Relaxed structures: Cu2ZnGeS4

In Cu2ZnGeS4, every Ge atom was replaced by Si, Sn or Pb. Each began in the structure of Cu2ZnGeS4, and the atoms and the lattice relaxed within its symmetry.

Cu2ZnGeS4 (Ama2), relaxed in r2SCAN (VASP):
{"group": "Ama2", "cell": {"a": 7.511, "b": 7.505, "c": 10.521}, "sites": [["Cu", "4a", 0, 0, 0.9982], ["Cu", "4b", 0.25, 0.2554, 0.7458], ["Ge", "4b", 0.25, 0.2376, 0.2451], ["S", "4b", 0.25, 0.002, 0.1186], ["S", "4b", 0.25, 0.4946, 0.1259], ["S", "8c", 0.0042, 0.2558, 0.3684], ["Zn", "4a", 0, 0, 0.4916]]}

Cu2ZnSiS4 (Ama2), relaxed in PBEsol (VASP):
{"group": "Ama2", "cell": {"a": 7.39, "b": 7.386, "c": 10.312}, "sites": [["Cu", "4a", 0, 0, 0.9989], ["Cu", "4b", 0.25, 0.2552, 0.746], ["S", "4b", 0.25, 0.0098, 0.1225], ["S", "4b", 0.25, 0.489, 0.1289], ["S", "8c", 0.0111, 0.2572, 0.3651], ["Si", "4b", 0.25, 0.2395, 0.245], ["Zn", "4a", 0, 0, 0.4906]]}

Cu2ZnSnS4 (Ama2), relaxed in r2SCAN (VASP):
{"group": "Ama2", "cell": {"a": 7.662, "b": 7.644, "c": 10.832}, "sites": [["Cu", "4a", 0, 0, 0.9974], ["Cu", "4b", 0.25, 0.2568, 0.7461], ["S", "4b", 0.25, 0.0076, 0.6213], ["S", "4b", 0.25, 0.4849, 0.6104], ["S", "8c", 0.0106, 0.2456, 0.8745], ["Sn", "4b", 0.25, 0.2344, 0.245], ["Zn", "4a", 0, 0, 0.4929]]}

Cu2ZnSnS4 (Ama2), relaxed in PBEsol (VASP):
{"group": "Ama2", "cell": {"a": 7.612, "b": 7.596, "c": 10.766}, "sites": [["Cu", "4a", 0, 0, 0.9974], ["Cu", "4b", 0.25, 0.2569, 0.7461], ["S", "4b", 0.25, 0.0103, 0.6213], ["S", "4b", 0.25, 0.482, 0.609], ["S", "8c", 0.0134, 0.2444, 0.8752], ["Sn", "4b", 0.25, 0.2339, 0.245], ["Zn", "4a", 0, 0, 0.4929]]}

Cu2ZnPbS4 (Ama2), relaxed in r2SCAN (VASP):
{"group": "Ama2", "cell": {"a": 7.765, "b": 7.763, "c": 10.969}, "sites": [["Cu", "4a", 0, 0, 0.9978], ["Cu", "4b", 0.25, 0.2567, 0.7459], ["Pb", "4b", 0.25, 0.2338, 0.245], ["S", "4b", 0.25, 0.0202, 0.6164], ["S", "4b", 0.25, 0.468, 0.6034], ["S", "8c", 0.0255, 0.2456, 0.8799], ["Zn", "4a", 0, 0, 0.494]]}

Cu2ZnPbS4 (Ama2), relaxed in PBEsol (VASP):
{"group": "Ama2", "cell": {"a": 7.705, "b": 7.706, "c": 10.901}, "sites": [["Cu", "4a", 0, 0, 0.9976], ["Cu", "4b", 0.25, 0.2566, 0.7457], ["Pb", "4b", 0.25, 0.234, 0.245], ["S", "4b", 0.25, 0.0222, 0.6164], ["S", "4b", 0.25, 0.4663, 0.6027], ["S", "8c", 0.0273, 0.2445, 0.8805], ["Zn", "4a", 0, 0, 0.4938]]}

Cu2ZnPbS4 (Ama2), held on the lattice of Cu2ZnGeS4, relaxed in r2SCAN (VASP):
{"group": "Ama2", "cell": {"a": 7.511, "b": 7.506, "c": 10.521}, "sites": [["Cu", "4a", 0, 0, 0.9932], ["Cu", "4b", 0.25, 0.2577, 0.7452], ["Pb", "4b", 0.25, 0.2246, 0.2456], ["S", "4b", 0.25, 0.0159, 0.6214], ["S", "4b", 0.25, 0.4652, 0.5986], ["S", "8c", 0.0254, 0.2482, 0.8799], ["Zn", "4a", 0, 0, 0.4984]]}

Cu2ZnPbS4 (Ama2), held on the lattice of Cu2ZnGeS4, relaxed in PBEsol (VASP):
{"group": "Ama2", "cell": {"a": 7.461, "b": 7.452, "c": 10.482}, "sites": [["Cu", "4a", 0, 0, 0.9933], ["Cu", "4b", 0.25, 0.2573, 0.7453], ["Pb", "4b", 0.25, 0.2235, 0.2456], ["S", "4b", 0.25, 0.017, 0.6214], ["S", "4b", 0.25, 0.4623, 0.5974], ["S", "8c", 0.0271, 0.2475, 0.8804], ["Zn", "4a", 0, 0, 0.4982]]}
